Relaxed structures: Fm-3m Ag(111) on Cmce FeSi2(201)

10 cells of Ag(111) on 1 of FeSi2(201), with [2-31] along [010]; the film is strained by +2.4% and −4.6% in the plane and +1.1% along its normal. The learned potential PET-MAD placed the film on the substrate, for up to three pairs of terminations. DFT then relaxed up to 6 Å on each side of the interface, with the rest of the substrate held and the rest of the film rigid, and the same atoms of each slab alone.

The slab of Cmce FeSi2(201) alone (44 Fe and 88 Si atoms), relaxed in r2SCAN+rVV10:
132
Lattice="7.6947 0 0 3.8474 9.1629 0 0 0 35.84" pbc="T T F"
Si 5.837 5.832 6.63
Si 9.46 6.239 6.816
Fe 9.273 8.515 6.919
Fe 3.8 5.427 7.403
Si 7.451 7.404 7.453
Si 8.042 2.841 7.573
Si 4.183 3.132 7.633
Si 3.594 7.711 7.664
Fe 7.625 5.093 7.886
Fe 2.318 1.945 8.424
Si 2.07 4.297 8.36
Si 5.545 8.93 8.444
Si 5.989 0.319 8.825
Si 5.542 4.9 8.836
Fe 6.163 2.693 8.872
Fe 7.675 8.689 9.368
Si 8.005 1.498 9.598
Si 3.477 6.099 9.555
Si 4.186 1.789 9.727
Si 7.331 6.386 9.733
Fe 3.844 8.334 9.982
Si 2.103 2.956 10.504
Fe 9.169 5.183 10.463
Si 9.424 7.57 10.464
Si 5.592 3.563 10.922
Si 5.949 8.197 10.858
Fe 5.329 5.963 10.953
Fe 7.696 2.8 11.476
Si 4.188 0.2 11.606
Si 3.504 4.759 11.641
Si 0.349 0.499 11.823
Si 7.345 5.058 11.835
Fe 3.845 2.452 11.997
Si 5.952 1.665 12.516
Fe 10.057 8.436 12.49
Si 9.438 6.212 12.57
Si 1.743 2.315 12.928
Fe 2.362 0.091 13.008
Si 5.952 6.862 12.982
Fe 3.847 6.074 13.508
Si 7.352 3.466 13.675
Si 8.037 8.03 13.702
Si 3.505 3.768 13.866
Si 4.19 8.332 13.893
Fe 7.695 5.725 14.06
Si 5.952 0.32 14.64
Fe 5.332 2.545 14.56
Si 5.59 4.936 14.586
Si 9.799 5.586 14.998
Si 1.743 0.971 15.052
Fe 1.485 3.362 15.078
Fe 3.847 0.182 15.579
Si 4.19 6.738 15.745
Si 7.352 2.139 15.773
Si 8.037 7.039 15.936
Si 3.505 2.44 15.963
Fe 3.847 8.996 16.13
Fe 6.21 5.816 16.631
Si 5.59 3.592 16.711
Si 5.952 8.207 16.657
Si 2.105 4.242 17.122
Fe 10.057 6.634 17.148
Si 9.438 8.858 17.068
Fe 7.695 3.453 17.649
Si 3.505 0.846 17.816
Si 4.19 5.41 17.843
Si 7.352 1.147 18.006
Si 8.037 5.712 18.033
Fe 3.847 3.104 18.2
Si 1.743 2.316 18.727
Fe 5.332 9.087 18.701
Si 5.952 6.863 18.781
Si 5.952 2.966 19.138
Fe 5.332 0.742 19.218
Si 9.438 7.513 19.192
Fe 3.847 6.725 19.719
Si 8.037 4.118 19.886
Si 7.352 8.682 19.913
Si 4.19 4.419 20.076
Si 11.2 8.983 20.104
Fe 7.695 6.376 20.27
Fe 2.362 3.196 20.771
Si 9.799 5.587 20.797
Si 1.743 0.972 20.851
Si 5.59 6.238 21.208
Si 5.952 1.622 21.263
Fe 6.21 4.013 21.288
Fe 3.847 0.833 21.789
Si 8.037 2.79 21.983
Si 3.505 7.389 21.956
Si 7.352 7.69 22.147
Si 4.19 3.092 22.174
Fe 7.695 0.484 22.341
Fe 9.18 6.467 22.841
Si 2.105 4.243 22.921
Si 9.438 8.859 22.867
Si 2.105 0.346 23.279
Si 5.59 4.893 23.333
Fe 5.332 7.285 23.359
Fe 7.695 4.109 23.861
Si 4.194 1.491 24.031
Si 3.502 6.061 24.037
Si 8.039 1.799 24.225
Si 7.353 6.36 24.259
Fe 3.845 3.756 24.407
Fe 6.212 0.582 24.909
Si 5.954 2.984 24.938
Si 9.433 7.518 25
Fe 2.366 1.387 25.419
Si 1.738 3.604 25.35
Si 5.957 8.151 25.407
Fe 3.846 7.39 25.873
Si 4.188 0.156 26.15
Si 7.344 4.759 26.135
Si 0.362 0.449 26.325
Si 3.549 5.08 26.271
Fe 7.716 7.019 26.517
Si 5.969 1.635 27.025
Fe 5.375 3.865 26.988
Si 5.558 6.253 27.039
Fe 9.206 4.628 27.442
Si 9.842 6.777 27.404
Si 1.746 2.272 27.494
Fe 3.877 1.491 27.966
Si 7.336 3.383 28.217
Si 4.056 7.997 28.212
Si 3.478 3.708 28.26
Si 7.931 8.306 28.443
Fe 7.725 1.117 28.496
Si 2.101 0.377 28.996
Fe 6.065 7.237 28.968
Si 5.665 0.693 29.241
